Relaxed surfaces of SrGe2 (Pnma)

Miller indices refer to the conventional cell with roughly a = 8.7 Å, b = 6.5 Å, c = 11.2 Å. A slab's termination, or an adsorbate's site, needn't be the most stable one. Unless it was free, the lattice is the bulk crystal's, which may come from another functional.

A (210) slab (48 Ge and 24 Sr atoms), relaxed in r2SCAN+rVV10:
72
Lattice="11.1836 0 0 0 15.7305 0 0 0 26.6484" pbc="T T F"
Ge 3.675 6.803 7.659
Ge 1.916 14.668 7.659
Ge 5.902 7.739 8.211
Ge 10.873 15.604 8.211
Sr 3.683 3.809 8.739
Sr 1.909 11.674 8.739
Ge 1.811 1.108 8.964
Ge 3.781 8.973 8.964
Ge 6.851 3.113 9.239
Ge 9.925 10.979 9.239
Sr 1.168 7.102 9.652
Sr 4.423 14.968 9.652
Sr 10.155 2.334 10.199
Ge 4.445 6.802 10.157
Sr 6.62 10.199 10.199
Ge 1.147 14.667 10.157
Ge 7.253 0.882 10.288
Ge 9.522 8.747 10.288
Sr 7.549 6.123 10.618
Sr 9.227 13.988 10.618
Ge 5.156 2.116 10.975
Ge 0.436 9.981 10.975
Ge 1.641 4.278 11.176
Ge 3.951 12.143 11.176
Ge 7.312 2.998 11.772
Ge 9.464 10.863 11.772
Ge 10.543 5.233 11.868
Ge 6.233 13.098 11.868
Sr 2.266 1.12 12.284
Sr 3.325 8.985 12.284
Ge 1.511 6.291 12.759
Ge 4.081 14.156 12.759
Ge 10.357 0.831 13.107
Sr 4.434 4.576 13.106
Ge 6.419 8.696 13.107
Sr 1.158 12.441 13.106
Sr 6.749 0.24 13.543
Ge 0.827 3.985 13.541
Sr 10.026 8.105 13.543
Ge 4.765 11.851 13.541
Ge 7.103 6.39 13.889
Ge 9.672 14.256 13.889
Sr 8.917 3.696 14.365
Sr 7.858 11.561 14.365
Ge 4.951 7.448 14.78
Ge 0.641 15.314 14.78
Ge 3.872 1.818 14.877
Ge 1.72 9.684 14.877
Ge 9.542 0.538 15.473
Ge 7.233 8.403 15.473
Ge 6.028 2.7 15.674
Ge 10.748 10.565 15.674
Sr 1.957 6.558 16.031
Sr 3.635 14.423 16.031
Sr 1.029 2.482 16.45
Ge 3.93 3.934 16.361
Sr 4.563 10.347 16.45
Ge 1.661 11.799 16.361
Ge 10.037 5.88 16.492
Ge 6.738 13.745 16.492
Sr 6.76 5.579 16.997
Sr 10.015 13.444 16.997
Ge 4.333 1.703 17.409
Ge 1.259 9.568 17.409
Ge 9.373 3.708 17.685
Ge 7.403 11.574 17.685
Sr 7.501 1.007 17.91
Sr 9.275 8.873 17.91
Ge 0.31 4.942 18.437
Ge 5.282 12.808 18.437
Ge 9.267 5.878 18.99
Ge 7.508 13.743 18.99

A (114) slab (80 Ge and 40 Sr atoms), relaxed in r2SCAN+rVV10:
120
Lattice="10.8941 0 0 4.8658 23.7372 0 0 0 28.8862" pbc="T T F"
Ge 0.503 2.074 7.79
Ge 4.178 15.96 7.967
Ge 9.002 2.586 8.126
Sr 6.691 0.302 8.546
Ge 13.426 17.751 8.576
Ge 9.898 0.227 8.66
Ge 5.792 12.089 8.668
Sr 14.733 20.786 8.697
Ge 4.293 2.286 9.073
Sr 2.813 13.21 9.051
Ge 4.993 17.862 9.416
Ge 4.094 10.367 9.49
Sr 1.805 4.373 9.633
Sr 2.031 0.136 9.903
Ge 10.441 2.125 10.232
Ge 11.015 11.519 10.166
Ge 12.092 21.315 10.164
Ge 6.541 10.372 10.277
Sr 6.433 14.891 10.252
Ge 5.003 4.273 10.406
Ge 3.391 16.228 10.45
Ge 9.659 21.84 10.586
Sr 4.717 7.505 10.657
Sr 8.236 4.318 10.844
Ge 12.365 7.499 10.834
Ge 9.387 13.3 10.796
Sr 11.08 16.378 10.881
Sr 7.405 19.207 10.92
Ge 5.947 1.995 11.056
Ge 4.91 12.146 11.132
Ge 10.603 19.531 11.069
Sr 9.368 8.863 11.316
Ge 3.559 2.491 11.537
Ge 5.296 21.482 11.463
Ge 11.796 13.399 11.749
Ge 10.844 5.779 12.009
Sr 8.827 0.026 12.051
Sr 13.827 19.056 12.078
Sr 2.453 10.536 12.425
Ge 2.421 5.894 12.635
Ge 10.214 11.7 12.622
Ge 8.259 16.638 12.573
Ge 11.287 21.465 12.554
Ge 7.051 6.812 12.72
Ge 5.97 23.361 13.016
Sr 3.535 14.554 13.118
Ge 5.816 17.193 13.144
Sr 0.871 2.824 13.292
Ge 11.713 7.763 13.299
Sr 7.079 11.711 13.275
Ge 6.874 21.037 13.486
Sr 9.195 23.656 13.452
Ge 5.365 8.607 13.557
Ge 6.753 14.884 13.586
Ge 8.514 3.019 13.736
Sr 5.388 3.985 13.843
Ge 4.423 21.548 13.846
Ge 12.159 16.798 13.88
Ge 7.8 8.691 14.229
Sr 9.935 14.47 14.427
Sr 9.764 19.153 14.459
Ge 7.034 1.195 14.657
Sr 9.446 5.901 15.043
Ge 4.383 12.075 15.041
Ge 7.541 16.826 15.006
Ge 6.32 6.867 15.15
Ge 9.469 1.279 15.329
Ge 12.947 18.74 15.3
Sr 10.505 9.967 15.435
Ge 12.825 12.586 15.4
Ge 3.121 2.123 15.587
Sr 3.069 7.062 15.594
Sr 12.621 21.912 15.612
Ge 13.884 16.43 15.742
Sr 5.271 19.07 15.768
Ge 2.836 10.262 15.87
Ge 7.783 3.074 16.166
Ge 1.519 3.993 16.251
Ge 8.412 12.158 16.332
Ge 11.44 16.986 16.313
Ge 9.486 21.923 16.265
Sr 6.353 23.087 16.462
Sr 6.007 9.86 16.835
Sr 5.873 14.568 16.808
Ge 3.99 4.108 16.877
Ge 7.904 20.224 17.137
Ge 11.275 7.395 17.349
Ge 3.509 12.142 17.423
Sr 5.466 1.023 17.571
Ge 8.887 7.891 17.83
Ge 9.096 14.092 17.818
Ge 14.79 21.477 17.754
Sr 6.598 5.569 18.042
Sr 12.294 14.416 17.966
Sr 8.619 17.246 18.005
Ge 2.469 2.388 18.053
Ge 10.313 20.323 18.091
Sr 10.117 2.381 18.229
Ge 10.041 11.784 18.3
Ge 5.415 17.395 18.437
Ge 9.831 5.613 18.48
Sr 13.267 18.732 18.634
Ge 13.159 23.251 18.609
Ge 4.393 7.761 18.655
Ge 7.608 12.309 18.723
Ge 8.684 22.104 18.72
Sr 12.803 9.75 18.983
Sr 2.135 5.513 19.254
Ge 15.606 23.256 19.396
Ge 3.813 15.762 19.471
Ge 10.541 7.6 19.813
Sr 5.993 20.413 19.835
Ge 4.936 9.659 20.226
Sr 4.967 12.838 20.19
Ge 13.908 21.535 20.218
Sr 8.143 9.584 20.341
Ge 6.274 15.873 20.31
Ge 5.832 7.3 20.761
Ge 4.628 17.663 20.919
Ge 3.436 7.812 21.097

A (111) slab (48 Ge and 24 Sr atoms), relaxed in r2SCAN+rVV10:
72
Lattice="10.8941 0 0 3.94 12.348 0 0 0 29.6549" pbc="T T F"
Ge 12.499 6.289 8.064
Sr 13.726 9.567 8.249
Sr 4.724 5.855 8.367
Ge 8.833 0.453 8.733
Ge 4.376 12.268 8.734
Sr 1.881 2.913 8.928
Ge 5.572 8.643 9.495
Ge 4.287 0.732 9.593
Ge 5.055 3.1 9.608
Sr 8.227 3.586 9.849
Ge 10.875 5.485 9.827
Ge 11.661 7.841 9.915
Ge 7.199 6.677 10.028
Ge 7.911 9.049 10.122
Sr 10.47 10.925 10.444
Ge 10.415 1.444 10.541
Ge 2.413 5.947 10.531
Ge 13.77 11.429 10.699
Ge 5.945 1.572 11.401
Ge 3.551 2.298 11.518
Sr 6.084 11.493 11.469
Ge 6.231 8.117 11.89
Sr 3.046 8.608 12.262
Sr 9.474 7.349 12.417
Sr 5.362 4.975 12.498
Sr 11.769 3.703 12.649
Ge 8.574 4.121 12.941
Sr 8.826 0.745 13.407
Ge 11.283 10.036 13.473
Ge 8.846 10.742 13.525
Ge 1.14 0.941 14.33
Ge 4.332 10.886 14.337
Ge 12.309 6.383 14.375
Sr 4.363 1.464 14.567
Ge 7.041 3.268 14.762
Ge 7.826 5.668 14.784
Ge 3.068 4.462 14.871
Ge 3.854 6.861 14.892
Sr 6.531 8.665 15.088
Ge 9.479 3.746 15.28
Ge 9.754 9.188 15.325
Ge 10.502 11.591 15.318
Ge 5.988 11.735 16.13
Ge 10.505 0.093 16.182
Sr 12.962 9.384 16.248
Ge 2.32 6.008 16.714
Sr 10.02 6.426 17.006
Sr 1.42 2.78 17.238
Sr 5.532 5.154 17.157
Sr 7.848 1.521 17.393
Ge 4.663 2.012 17.765
Ge 7.343 7.831 18.137
Sr 8.75 10.984 18.186
Ge 4.949 8.558 18.254
Ge 11.958 11.048 18.956
Ge 8.481 4.182 19.123
Ge 11.373 8.685 19.114
Sr 4.364 11.552 19.211
Ge 2.983 1.08 19.533
Ge 3.695 3.452 19.627
Ge 10.127 2.289 19.74
Ge 10.913 4.644 19.827
Sr 2.667 6.543 19.806
Ge 5.839 7.029 20.047
Ge 6.607 9.397 20.062
Ge 5.322 1.486 20.16
Sr 9.013 7.216 20.727
Ge 12.955 9.676 20.922
Ge 10.458 10.209 20.921
Sr 6.17 4.274 21.288
Sr 8.062 0.562 21.406
Ge 9.289 3.84 21.591

A (001) slab (16 Ge and 8 Sr atoms), relaxed in r2SCAN+rVV10:
24
Lattice="6.5515 0 0 0 8.7039 0 0 0 25.3868" pbc="T T F"
Sr 4.914 8.417 7.952
Ge 0.376 5.998 8.129
Ge 2.9 5.998 8.129
Ge 1.638 8.151 8.702
Sr 1.638 3.186 9.069
Ge 4.914 2.585 9.344
Ge 1.638 6.201 10.358
Sr 4.914 5.668 10.915
Ge 4.914 0.546 10.988
Ge 3.66 2.662 11.559
Ge 6.167 2.662 11.559
Sr 1.638 0.147 12.062
Sr 1.638 4.499 13.325
Ge 3.66 7.014 13.828
Ge 6.167 7.014 13.828
Ge 4.914 4.898 14.399
Sr 4.914 1.316 14.472
Ge 1.638 1.849 15.029
Ge 4.914 6.937 16.042
Sr 1.638 7.538 16.318
Ge 1.638 3.799 16.685
Ge 0.376 1.646 17.258
Ge 2.9 1.646 17.258
Sr 4.914 4.065 17.435

A (212) slab (64 Ge and 32 Sr atoms), relaxed in r2SCAN+rVV10:
96
Lattice="14.1715 0 0 5.3458 14.7942 0 0 0 30.2812" pbc="T T F"
Ge 1.863 2.83 8.039
Ge 13.5 2.886 8.207
Ge 0.601 0.862 9.005
Ge 9.569 13.049 9.201
Ge 6.933 9.075 9.589
Sr 2.577 5.575 9.674
Ge 11.314 11.462 9.939
Sr 12.575 5.244 10.143
Ge 5.105 7.509 10.157
Sr 6.594 12.564 10.172
Sr 3.489 1.245 10.393
Ge 14.932 3.04 10.354
Ge 15.398 8.663 10.593
Ge 9.975 3.405 10.95
Sr 9.797 8.844 11.054
Ge 11.16 13.718 11.072
Sr 6.975 5.051 11.188
Ge 5.115 9.779 11.242
Ge 13.022 8.28 11.303
Sr 12.652 1.157 11.391
Sr 8.07 0.886 11.556
Ge 9.365 12.052 11.612
Ge 6.812 8.088 12.008
Ge 14.826 6.597 12.078
Ge 3.913 4.176 12.201
Ge 10.024 5.678 12.153
Sr 16.832 11.256 12.561
Ge 1.574 0.225 12.756
Ge 5.693 2.458 12.767
Ge 11.672 3.885 12.822
Sr 12.293 11.173 13.022
Ge 14.739 8.872 13.087
Ge 5.069 13.33 13.14
Sr 3.745 7.396 13.17
Sr 15.071 3.687 13.348
Ge 9.227 3.579 13.409
Ge 15.562 14.4 13.507
Ge 5.609 4.65 14.048
Sr 6.998 10.644 14.015
Sr 9.842 14.319 14.004
Ge 9.944 9.137 14.319
Ge 13.105 14.141 14.28
Ge 13.9 0.763 14.399
Ge 3.822 2.866 14.41
Sr 12.423 6.783 14.359
Sr 8.095 6.609 14.675
Ge 14.839 12.384 14.859
Ge 6.765 13.78 14.987
Ge 3.926 10.006 15.294
Ge 10.024 11.402 15.422
Sr 11.422 2.383 15.606
Sr 7.094 2.209 15.923
Ge 15.695 6.126 15.871
Ge 5.618 8.229 15.882
Ge 11.758 9.645 16.001
Ge 14.919 14.649 15.962
Ge 13.909 4.342 16.233
Sr 15.021 9.467 16.278
Sr 17.865 13.142 16.266
Ge 9.301 9.386 16.774
Sr 4.446 5.305 16.933
Ge 10.29 5.413 16.872
Sr 1.601 1.596 17.111
Ge 5.623 10.456 17.141
Ge 4.779 0.12 17.195
Sr 12.57 12.613 17.259
Ge 7.845 5.107 17.459
Ge 13.824 6.534 17.514
Ge 3.772 8.767 17.525
Sr 8.031 12.53 17.72
Ge 9.493 3.314 18.128
Ge 15.605 4.816 18.08
Ge 4.691 2.395 18.203
Ge 12.706 0.903 18.273
Sr 11.447 8.105 18.726
Ge 15.498 11.734 18.669
Sr 6.865 7.835 18.89
Ge 6.496 0.711 18.979
Ge 5.577 14.007 19.04
Sr 12.542 3.941 19.093
Sr 9.72 0.147 19.227
Ge 13.704 10.068 19.209
Ge 9.542 5.587 19.332
Ge 4.119 0.329 19.688
Ge 4.586 5.952 19.927
Sr 16.028 7.747 19.888
Ge 14.412 1.482 20.124
Sr 6.942 3.747 20.138
Sr 4.098 11.222 20.109
Ge 13.549 12.324 20.342
Sr 2.768 3.416 20.607
Ge 17.93 14.711 20.692
Ge 15.294 10.737 21.08
Ge 4.744 8.13 21.276
Ge 6.017 6.106 22.074
Ge 3.482 6.161 22.242

A (212) slab (96 Ge and 48 Sr atoms), relaxed in r2SCAN+rVV10:
144
Lattice="14.1715 0 0 5.3458 14.7942 0 0 0 36.3648" pbc="T T F"
Ge 1.851 2.851 8.018
Ge 13.489 2.878 8.199
Ge 0.615 0.868 8.989
Ge 9.591 13.115 9.157
Ge 6.923 9.119 9.596
Sr 2.599 5.583 9.665
Ge 11.32 11.498 9.875
Sr 12.568 5.238 10.132
Ge 5.129 7.517 10.167
Sr 6.608 12.571 10.152
Ge 14.932 3.049 10.338
Sr 3.499 1.268 10.375
Ge 15.447 8.665 10.559
Ge 9.98 3.387 10.98
Sr 9.835 8.862 10.963
Ge 11.196 13.744 11.028
Sr 6.971 5.036 11.227
Ge 13.053 8.295 11.214
Ge 5.113 9.778 11.274
Sr 12.654 1.166 11.362
Ge 9.386 12.078 11.552
Sr 8.098 0.881 11.683
Ge 14.833 6.608 12.036
Ge 6.847 8.101 12.002
Ge 10.031 5.684 12.142
Ge 3.913 4.173 12.211
Sr 16.825 11.255 12.607
Ge 1.56 0.253 12.735
Ge 5.685 2.462 12.813
Ge 11.678 3.893 12.842
Ge 14.725 8.884 13.039
Sr 12.321 11.197 12.97
Ge 5.058 13.348 13.104
Sr 3.732 7.388 13.174
Sr 15.057 3.698 13.328
Ge 9.237 3.613 13.439
Ge 15.573 14.36 13.645
Sr 9.836 14.305 13.942
Sr 7.021 10.637 14.005
Ge 5.576 4.67 14.089
Ge 10.058 9.135 14.156
Sr 12.448 6.799 14.321
Ge 13.88 0.776 14.382
Ge 3.795 2.887 14.428
Ge 13.094 14.118 14.404
Sr 8.087 6.641 14.673
Ge 14.801 12.342 14.98
Ge 6.754 13.785 14.952
Ge 3.868 9.952 15.314
Ge 10.043 11.373 15.326
Sr 11.397 2.399 15.647
Ge 15.712 6.035 15.746
Sr 7.093 2.255 15.919
Ge 5.604 8.231 15.914
Ge 11.774 9.64 15.944
Ge 14.894 14.615 16.098
Sr 17.895 13.152 16.246
Ge 13.879 4.341 16.266
Sr 15.025 9.4 16.27
Ge 9.301 9.298 16.576
Ge 10.204 5.469 16.866
Sr 1.624 1.637 17.04
Sr 4.468 5.386 17.036
Ge 4.71 0.208 17.072
Ge 5.6 10.483 17.074
Sr 12.452 12.552 17.39
Ge 7.726 5.135 17.507
Ge 13.908 6.57 17.451
Ge 3.786 8.785 17.616
Sr 8.079 12.451 17.628
Ge 15.636 4.813 18.024
Ge 9.444 3.368 18.086
Ge 12.708 0.99 18.341
Ge 4.727 2.434 18.279
Sr 11.439 8.146 18.737
Ge 15.732 11.812 18.749
Ge 6.445 0.667 18.858
Ge 5.609 14.027 18.914
Sr 7.065 8.045 18.975
Sr 9.704 0.416 19.328
Sr 12.548 4.165 19.324
Ge 9.461 5.594 19.293
Ge 13.917 10.114 19.291
Ge 3.967 0.333 19.499
Ge 10.216 11.299 19.788
Ge 14.464 1.461 20.098
Sr 15.794 7.445 20.118
Sr 4.492 11.197 20.094
Ge 4.623 5.982 20.267
Sr 7.078 3.548 20.446
Ge 7.744 10.957 20.42
Ge 13.914 12.366 20.451
Ge 17.977 14.562 20.618
Sr 2.775 3.404 20.718
Ge 9.474 9.223 21.039
Ge 15.649 10.645 21.051
Ge 12.763 6.812 21.413
Ge 4.716 8.254 21.385
Sr 11.43 13.956 21.692
Ge 10.377 2.916 21.936
Ge 14.463 5.027 21.982
Ge 6.424 6.479 21.961
Sr 7.069 13.797 22.044
Ge 9.459 11.462 22.209
Ge 8.596 1.132 22.276
Sr 9.682 6.292 22.423
Sr 12.496 9.96 22.36
Ge 3.944 6.237 22.719
Ge 4.935 2.189 22.926
Sr 13.286 2.104 23.037
Sr 15.786 13.209 23.191
Ge 14.459 7.249 23.261
Ge 4.793 11.713 23.326
Sr 7.196 9.4 23.394
Ge 2.493 1.91 23.523
Ge 8.486 3.341 23.552
Ge 12.612 5.55 23.629
Sr 16.864 9.342 23.757
Ge 4.141 0.119 24.222
Ge 10.259 1.629 24.154
Ge 18.855 13.989 24.329
Ge 12.67 12.495 24.363
Sr 6.073 4.922 24.682
Ge 10.131 8.519 24.812
Sr 15.689 4.636 25.003
Sr 7.201 0.767 25.138
Ge 14.404 10.819 25.091
Ge 6.464 12.302 25.151
Ge 8.321 6.853 25.337
Ge 4.191 2.416 25.385
Sr 9.683 11.735 25.401
Ge 18.242 11.932 25.806
Ge 13.411 2.754 26.027
Sr 10.672 4.535 25.99
Sr 1.603 0.564 26.232
Sr 12.909 8.026 26.213
Ge 14.389 13.08 26.198
Ge 8.197 9.099 26.489
Sr 11.573 0.219 26.7
Ge 12.595 11.478 26.768
Ge 9.926 7.482 27.208
Ge 13.557 4.934 27.376
Ge 14.854 2.924 28.166
Ge 12.32 2.951 28.346

A (123) slab (80 Ge and 40 Sr atoms), relaxed in r2SCAN+rVV10:
120
Lattice="15.6126 0 0 6.9556 17.2504 0 0 0 28.8434" pbc="T T F"
Ge 15.642 4.61 7.867
Ge 2.433 5.597 8.062
Ge 16.11 7.081 8.184
Ge 5.953 7.06 8.512
Sr 10.456 1.304 8.62
Sr 2.512 2.523 8.61
Ge 5.573 3.017 8.598
Ge 7.458 1.447 9.083
Sr 8.134 4.8 9.068
Ge 11.526 4.246 9.287
Ge 7.077 9.143 9.273
Sr 14.425 2.519 9.916
Sr 13.587 6.656 9.871
Ge 17.342 15.759 9.931
Ge 5.218 0.886 10.005
Ge 16.543 5.305 10.145
Ge 19.659 16.962 10.163
Ge 4.844 8.451 10.293
Ge 19.477 14.53 10.483
Sr 4.314 5.261 10.722
Sr 5.253 11.615 10.696
Ge 1.042 0.352 10.783
Ge 6.905 7.175 10.942
Ge 6.501 2.853 11.004
Sr 17.382 8.263 10.961
Sr 12.863 11.942 10.974
Ge 7.864 13.424 11.001
Ge 10.56 5.743 11.118
Ge 10.295 3.217 11.318
Sr 10.527 15.492 11.322
Sr 9.492 8.852 11.356
Ge 9.911 12.124 11.516
Ge 12.559 4.313 11.662
Ge 13.807 14.798 11.68
Ge 2.026 2.486 11.796
Ge 12.672 9.007 12.009
Sr 16.877 13.299 12.006
Sr 8.418 0.369 12.101
Ge 18.417 16.127 12.224
Ge 15.003 10.225 12.457
Ge 7.77 11.397 12.62
Sr 21.745 15.598 12.713
Ge 15.481 1.553 12.757
Ge 14.681 7.767 12.88
Ge 18.65 10.622 12.97
Sr 7.957 5.023 13.068
Ge 1.979 0.311 13.153
Sr 15.747 4.784 13.157
Sr 12.331 1.676 13.42
Ge 8.865 13.542 13.366
Sr 4.711 1.963 13.489
Ge 2.856 6.541 13.547
Sr 5.648 8.443 13.614
Ge 12.814 16.197 13.556
Ge 12.63 13.691 13.712
Ge 19.831 12.766 13.764
Ge 4.914 5.199 13.996
Ge 14.884 14.87 14.012
Sr 11.99 6.293 14.202
Ge 13.51 9.468 14.367
Ge 9.059 7.783 14.477
Sr 10.578 10.957 14.641
Ge 7.684 2.38 14.832
Ge 17.654 12.051 14.847
Ge 9.938 3.559 15.132
Ge 2.738 4.484 15.079
Sr 16.921 8.807 15.229
Ge 9.754 1.054 15.287
Ge 19.712 10.709 15.296
Sr 17.857 15.287 15.354
Sr 10.237 15.574 15.424
Ge 13.703 3.708 15.478
Sr 6.821 12.466 15.686
Ge 20.589 16.939 15.69
Sr 14.611 12.227 15.776
Ge 3.918 6.628 15.873
Ge 7.887 9.484 15.964
Sr 0.823 1.653 16.131
Ge 7.087 15.697 16.086
Ge 14.798 5.854 16.223
Ge 7.565 7.025 16.387
Ge 4.152 1.124 16.619
Sr 14.15 16.881 16.743
Sr 5.691 3.952 16.837
Ge 9.896 8.244 16.834
Ge 20.542 14.765 17.047
Ge 8.761 2.453 17.163
Ge 10.009 12.938 17.181
Ge 12.657 5.126 17.328
Sr 12.041 1.759 17.522
Sr 13.076 8.398 17.488
Ge 12.273 14.033 17.525
Ge 12.008 11.508 17.725
Ge 14.704 3.826 17.842
Ge 16.067 14.397 17.839
Sr 9.705 5.308 17.869
Sr 5.187 8.988 17.883
Ge 15.663 10.076 17.901
Sr 17.315 5.636 18.148
Sr 18.254 11.989 18.121
Ge 21.526 16.898 18.06
Ge 3.091 2.721 18.36
Ge 17.724 8.8 18.551
Ge 2.909 0.288 18.681
Ge 6.025 11.945 18.698
Ge 17.35 16.364 18.838
Ge 5.227 1.491 18.913
Sr 8.143 14.732 18.928
Sr 8.981 10.594 18.972
Ge 15.491 8.107 19.571
Ge 11.043 13.004 19.556
Sr 14.435 12.451 19.775
Ge 15.11 15.803 19.761
Ge 16.996 14.233 20.245
Sr 20.057 14.728 20.234
Sr 12.112 15.947 20.223
Ge 16.615 10.191 20.332
Ge 6.458 10.17 20.659
Ge 20.135 11.653 20.781
Ge 6.926 12.641 20.976

A (312) slab (80 Ge and 40 Sr atoms), relaxed in r2SCAN+rVV10:
120
Lattice="15.6126 0 0 -2.5126 17.0426 0 0 0 29.2233" pbc="T T F"
Ge 12.085 15.104 7.854
Ge 4.509 11.636 8.1
Ge -1.227 14.24 8.546
Sr 1.959 13.385 8.879
Ge 6.718 12.487 8.951
Sr 9.906 13.009 9.149
Ge -1.891 16.581 9.108
Ge 13.976 3.334 9.175
Ge 6.263 0.989 9.324
Ge 12.828 5.463 9.697
Ge 5.746 10.312 9.815
Ge 9.882 9.671 10
Sr 5.853 15.39 9.998
Sr 13.267 0.262 10.108
Sr 4.945 4.003 10.095
Ge 12.585 14.613 10.328
Ge 2.121 5.811 10.36
Sr 13.761 11.694 10.399
Ge 2.689 15.982 10.358
Ge 4.704 12.518 10.542
Sr 8.958 2.428 10.582
Ge 11.883 3.315 10.637
Sr 1.063 2.514 10.719
Ge 4.14 1.118 10.777
Ge 12.048 9.071 11.115
Sr -0.746 7.335 11.284
Ge 4.215 6.767 11.406
Sr 7.217 7.892 11.361
Ge 8.851 14.84 11.542
Ge 14.036 4.161 11.644
Ge 10.879 11.298 11.767
Ge 1.033 12.508 11.764
Ge 6.429 0.584 11.883
Sr -0.39 15.636 11.858
Ge 10.305 0.046 12.003
Sr 3.43 10.019 12.144
Sr 7.531 11.824 12.144
Ge 7.194 4.454 12.27
Ge 3.081 4.696 12.496
Ge 9.942 9.131 12.533
Sr 11.369 6.066 12.571
Ge 2.08 6.952 12.693
Ge 0.034 10.332 12.666
Ge 14.885 0.452 12.887
Sr 3.6 14.194 13.01
Ge 6.786 14.989 13.027
Sr 11.581 14.078 13.211
Ge -1.005 12.587 13.277
Ge 9.295 3.676 13.484
Sr 12.237 2.201 13.67
Ge 1.447 1.334 13.822
Sr 4.51 2.194 13.885
Ge 8.281 5.973 13.934
Ge 9.004 15.913 13.882
Ge 6.15 9.437 13.99
Ge 1.287 11.924 14.224
Sr 12.617 10.166 14.371
Ge 13.997 7.023 14.479
Ge 5.073 11.687 14.471
Sr 0.508 4.501 14.557
Ge 7.115 3.861 14.744
Sr 4.991 6.384 14.666
Ge -2.087 16.24 14.753
Sr 8.494 0.718 14.853
Ge 1.699 16.004 14.999
Ge 14.961 1.448 15.233
Ge 12.83 4.911 15.289
Sr 0.988 8.691 15.338
Ge 9.595 12.014 15.342
Ge 4.051 9.551 15.401
Sr 8.874 8.684 15.553
Ge 11.816 7.209 15.74
Ge 3.991 15.341 15.946
Sr 7.017 13.85 16.012
Ge 11.813 12.939 16.196
Sr -0.614 13.733 16.213
Ge 6.226 10.433 16.336
Ge 3.418 3.932 16.53
Ge 5.465 0.553 16.558
Ge 11.169 1.754 16.69
Sr 9.742 4.818 16.652
Ge 2.417 6.189 16.727
Ge 13.917 6.431 16.954
Sr 2.068 0.866 17.079
Sr 11.067 16.103 17.079
Ge 10.806 10.838 17.22
Ge -0.931 10.301 17.34
Sr 3.376 12.291 17.366
Ge 1.953 15.42 17.459
Ge 7.719 16.629 17.456
Ge 7.075 6.724 17.579
Ge 9.747 13.088 17.682
Ge 1.284 4.118 17.817
Sr 13.894 2.992 17.863
Sr 6.244 3.55 17.939
Ge 9.063 1.814 18.108
Ge 1.358 9.767 18.447
Sr 4.435 8.371 18.504
Ge 9.228 7.569 18.586
Sr 12.153 8.457 18.641
Ge -1.719 15.409 18.681
Sr 4.838 16.233 18.824
Ge 3.378 5.074 18.864
Ge 0.296 11.945 18.865
Ge 6.013 13.314 18.895
Sr 0.553 6.882 19.128
Sr 7.845 10.623 19.115
Ge 11.229 1.214 19.224
Sr 12.746 12.537 19.225
Ge 15.365 0.573 19.408
Ge 8.283 5.422 19.527
Ge -0.765 9.895 19.899
Ge 7.135 7.55 20.048
Ge 4.877 11.347 20.116
Sr 8.693 14.918 20.074
Sr 1.027 14.542 20.344
Ge 11.88 15.441 20.273
Ge 4.213 13.688 20.678
Ge -1.523 16.291 21.123
Ge 6.514 12.824 21.37

A (010) slab (32 Ge and 16 Sr atoms), relaxed in r2SCAN+rVV10:
48
Lattice="8.7039 0 0 0 11.1836 0 0 0 27.7606" pbc="T T F"
Ge 2.834 7.239 7.669
Ge 7.186 9.536 7.669
Ge 0.695 6.508 8.749
Ge 5.047 10.268 8.749
Ge 7.182 0.583 8.859
Ge 2.83 5.009 8.859
Sr 5.734 6.94 9.015
Sr 1.382 9.835 9.015
Sr 4.387 2.166 9.213
Sr 0.035 3.426 9.213
Ge 2.666 7.092 10.288
Ge 7.018 9.684 10.288
Ge 1.798 1.514 10.896
Ge 6.15 4.078 10.896
Sr 0.151 7.78 12.193
Sr 4.503 8.995 12.193
Sr 7.378 1.047 12.25
Sr 3.026 4.545 12.25
Ge 6.113 6.156 12.28
Ge 1.761 10.62 12.28
Ge 3.824 0.99 12.352
Ge 8.176 4.601 12.352
Ge 1.65 1.687 13.435
Ge 6.002 3.904 13.435
Ge 2.702 7.279 14.326
Ge 7.054 9.496 14.326
Ge 0.528 6.582 15.408
Ge 4.88 10.193 15.408
Ge 6.943 0.564 15.481
Ge 2.591 5.028 15.481
Sr 5.678 6.639 15.51
Sr 1.326 10.137 15.51
Sr 4.201 2.189 15.567
Sr 8.553 3.403 15.567
Ge 2.554 7.106 16.865
Ge 6.906 9.67 16.865
Ge 1.686 1.5 17.473
Ge 6.038 4.092 17.473
Sr 8.669 7.757 18.547
Sr 4.317 9.018 18.547
Sr 7.322 1.348 18.746
Sr 2.97 4.243 18.746
Ge 5.874 6.175 18.902
Ge 1.522 10.6 18.902
Ge 3.657 0.916 19.012
Ge 8.009 4.676 19.012
Ge 1.518 1.647 20.091
Ge 5.87 3.944 20.091
